Relaxed structures: Pmc21 ScAlN2(010) [wurtzite (10-10)] on Cmc21 BaZnF4(010)

3 cells of ScAlN2(010) on 2 of BaZnF4(010), with [10-1] along [001]; the film is strained by +2.8% and −3.9% in the plane and +0.7% along its normal. The learned potential PET-MAD placed the film on the substrate, for up to three pairs of terminations. DFT then relaxed up to 6 Å on each side of the interface, with the rest of the substrate held and the rest of the film rigid, and the same atoms of each slab alone.

The interface (24 Al, 12 Ba, 48 F, 48 N, 24 Sc and 12 Zn atoms), relaxed in r2SCAN+rVV10:
168
Lattice="0 5.7647 0 -8.4256 0 0 0 0 57.6" pbc="T T F"
F -6.321 4.337 6.981
F -2.108 4.337 6.981
F -6.319 1.526 7.409
F -2.107 1.526 7.409
Ba -4.216 2.943 7.921
Ba -0.003 2.943 7.921
Zn -6.32 5.641 8.42
Zn -2.107 5.641 8.42
F -4.212 5.594 8.675
F 0.001 5.594 8.675
F -6.318 3.821 9.506
F -2.105 3.821 9.506
F -6.318 0.862 10.168
F -2.105 0.862 10.168
F -8.425 2.649 10.909
F -4.212 2.649 10.909
Zn -6.319 2.677 11.104
Zn -2.106 2.677 11.104
Ba -4.213 5.754 11.884
Ba 0 5.754 11.884
F -6.319 4.236 12.274
F -2.106 4.236 12.274
F -6.319 1.475 12.678
F -2.106 1.475 12.678
F -4.213 4.358 14.105
F 0 4.358 14.105
F -4.213 1.354 14.51
F 0 1.354 14.51
Ba -6.319 2.872 14.899
Ba -2.106 2.872 14.899
Zn -4.213 5.557 15.692
Zn 0 5.557 15.692
F -6.319 5.519 15.865
F -2.106 5.519 15.865
F -4.213 3.696 16.573
F 0 3.696 16.573
F -4.213 0.813 17.373
F 0 0.813 17.373
F -6.319 2.636 18.082
F -2.106 2.636 18.082
Zn -4.213 2.674 18.255
Zn 0 2.674 18.255
Ba -6.319 5.754 19.048
Ba -2.106 5.754 19.048
F -4.213 4.236 19.437
F 0 4.236 19.437
F -4.213 1.475 19.841
F 0 1.475 19.841
F -6.319 4.358 21.269
F -2.106 4.358 21.269
F -6.319 1.354 21.673
F -2.106 1.354 21.673
Ba -0.001 2.872 22.041
Ba -4.214 2.863 22.069
F -4.172 5.494 22.831
Zn -6.221 5.556 22.804
Zn -2.146 5.588 22.873
F -0.031 5.729 22.927
F -6.623 3.848 23.823
F -1.817 3.893 23.963
F -6.136 0.933 24.391
F -2.244 0.792 24.693
F -4.203 3.039 24.77
F -0.079 2.342 25.266
Zn -6.081 2.567 25.453
Zn -2.107 2.621 25.515
Ba -8.253 5.49 25.562
F -6.34 4.131 26.456
Ba -3.999 5.293 26.71
F -6.176 1.115 26.928
F -1.561 4.069 26.884
F -3.414 2.206 26.962
Sc -6.589 0.909 29.023
N -4.862 4.293 29.045
Sc -0.885 4.411 29.041
N -2.167 0.407 29.07
N -7.836 2.516 29.15
Sc -3.652 2.542 29.052
Al -6.528 3.744 29.916
Al -0.951 1.649 29.964
N -7.683 5.267 30.01
Al -3.743 5.524 30.007
N -4.88 1.311 30.076
N -2.07 3.208 30.115
N -6.274 3.309 31.742
N -0.661 1.325 31.791
N -3.456 5.165 31.805
Al -5.175 1.765 31.871
Al -2.352 3.64 31.907
Al -7.964 5.577 31.863
N -6.386 0.537 32.787
N -3.587 2.424 32.803
Sc -7.885 2.604 32.828
N -0.755 4.347 32.791
Sc -2.277 0.68 32.856
Sc -5.091 4.545 32.853
Sc -6.487 0.687 34.938
Sc -3.678 2.609 34.938
Sc -0.87 4.53 34.938
N -2.171 0.519 34.989
N -7.788 2.441 34.989
N -4.98 4.362 34.989
Al -0.947 1.742 35.915
Al -6.564 3.663 35.915
Al -3.755 5.585 35.915
N -4.867 1.347 36.023
N -2.058 3.269 36.023
N -7.676 5.191 36.023
N -0.654 1.348 37.712
N -6.271 3.269 37.712
N -3.463 5.191 37.712
Al -5.159 1.742 37.821
Al -2.35 3.664 37.821
Al -7.967 5.585 37.821
N -6.384 0.519 38.748
N -3.575 2.441 38.748
N -0.767 4.362 38.748
Sc -2.273 0.687 38.798
Sc -7.89 2.609 38.798
Sc -5.082 4.53 38.798
N -2.171 0.519 40.948
Sc -6.487 0.687 40.897
N -7.788 2.441 40.948
Sc -3.678 2.609 40.897
N -4.98 4.362 40.948
Sc -0.87 4.53 40.897
Al -0.947 1.742 41.874
Al -6.564 3.663 41.874
Al -3.755 5.585 41.874
N -4.867 1.347 41.982
N -2.058 3.269 41.982
N -7.676 5.191 41.982
N -0.654 1.348 43.671
N -6.271 3.269 43.671
N -3.463 5.191 43.671
Al -5.159 1.742 43.78
Al -2.35 3.664 43.78
Al -7.967 5.585 43.78
N -6.384 0.519 44.707
N -3.575 2.441 44.707
N -0.767 4.362 44.707
Sc -2.273 0.687 44.758
Sc -7.89 2.609 44.758
Sc -5.082 4.53 44.758
Sc -6.486 0.681 46.849
Sc -3.678 2.603 46.849
Sc -0.869 4.524 46.849
N -2.178 0.522 46.898
N -7.795 2.443 46.898
N -4.986 4.365 46.898
Al -0.952 1.738 47.802
Al -6.569 3.66 47.802
Al -3.76 5.582 47.802
N -4.872 1.345 47.912
N -2.063 3.267 47.912
N -7.68 5.188 47.912
N -0.655 1.339 49.611
N -6.272 3.26 49.611
N -3.463 5.182 49.611
Al -5.134 1.7 49.75
Al -2.325 3.621 49.75
Al -7.942 5.543 49.75
N -6.347 0.466 50.599
Sc -2.291 0.703 50.62
N -3.538 2.388 50.599
Sc -7.908 2.624 50.62
N -0.73 4.309 50.599
Sc -5.1 4.546 50.62

The strained slab of Pmc21 ScAlN2(010) [wurtzite (10-10)] alone (24 Al, 48 N and 24 Sc atoms), relaxed in r2SCAN+rVV10:
96
Lattice="0 5.7647 0 -8.4256 0 0 0 0 34.56" pbc="T T F"
N -2.124 0.464 6.533
Sc -6.503 0.713 6.497
N -7.741 2.386 6.533
Sc -3.694 2.634 6.497
N -4.933 4.308 6.533
Sc -0.886 4.556 6.497
Al -0.917 1.71 7.372
Al -6.534 3.631 7.372
Al -3.725 5.553 7.372
N -4.862 1.345 7.508
N -2.053 3.266 7.508
N -7.67 5.188 7.508
N -0.648 1.349 9.206
N -6.265 3.271 9.206
N -3.456 5.192 9.206
Al -5.157 1.746 9.322
Al -2.349 3.668 9.322
Al -7.966 5.589 9.322
N -6.377 0.52 10.225
N -3.568 2.442 10.225
N -0.76 4.363 10.225
Sc -2.268 0.692 10.272
Sc -7.885 2.614 10.272
Sc -5.077 4.535 10.272
N -2.163 0.524 12.418
Sc -6.479 0.692 12.367
N -7.78 2.446 12.418
Sc -3.67 2.614 12.367
N -4.972 4.367 12.418
Sc -0.862 4.535 12.367
Al -0.939 1.747 13.344
Al -6.556 3.669 13.344
Al -3.747 5.59 13.344
N -4.859 1.353 13.452
N -2.05 3.274 13.452
N -7.668 5.196 13.452
N -0.646 1.353 15.141
N -6.263 3.275 15.141
N -3.455 5.196 15.141
Al -5.151 1.747 15.251
Al -2.342 3.669 15.251
Al -7.959 5.59 15.251
N -6.376 0.524 16.177
Sc -2.265 0.692 16.228
N -3.567 2.446 16.177
Sc -7.882 2.614 16.228
N -0.759 4.367 16.177
Sc -5.074 4.535 16.228
Sc -6.479 0.692 18.326
Sc -3.67 2.614 18.326
Sc -0.862 4.535 18.326
N -2.163 0.524 18.378
N -7.78 2.446 18.378
N -4.972 4.367 18.378
Al -0.939 1.747 19.304
Al -6.556 3.669 19.304
Al -3.747 5.59 19.304
N -4.859 1.353 19.412
N -2.05 3.274 19.412
N -7.668 5.196 19.412
N -0.646 1.353 21.101
N -6.263 3.275 21.101
N -3.455 5.196 21.101
Al -5.151 1.747 21.21
Al -2.342 3.669 21.21
Al -7.959 5.59 21.21
N -6.376 0.524 22.137
N -3.567 2.446 22.137
N -0.759 4.367 22.137
Sc -2.265 0.692 22.187
Sc -7.882 2.614 22.187
Sc -5.074 4.535 22.187
N -2.17 0.527 24.327
Sc -6.478 0.686 24.279
N -7.787 2.448 24.327
Sc -3.67 2.608 24.279
N -4.978 4.37 24.327
Sc -0.861 4.529 24.279
Al -0.944 1.744 25.232
Al -6.561 3.665 25.232
Al -3.753 5.587 25.232
N -4.864 1.35 25.342
N -2.055 3.272 25.342
N -7.672 5.194 25.342
N -0.647 1.344 27.04
N -6.264 3.265 27.04
N -3.455 5.187 27.04
Al -5.125 1.705 27.179
Al -2.317 3.627 27.179
Al -7.934 5.548 27.179
N -6.339 0.471 28.029
Sc -2.283 0.708 28.049
N -3.53 2.393 28.029
Sc -7.9 2.63 28.049
N -0.722 4.315 28.029
Sc -5.092 4.551 28.049
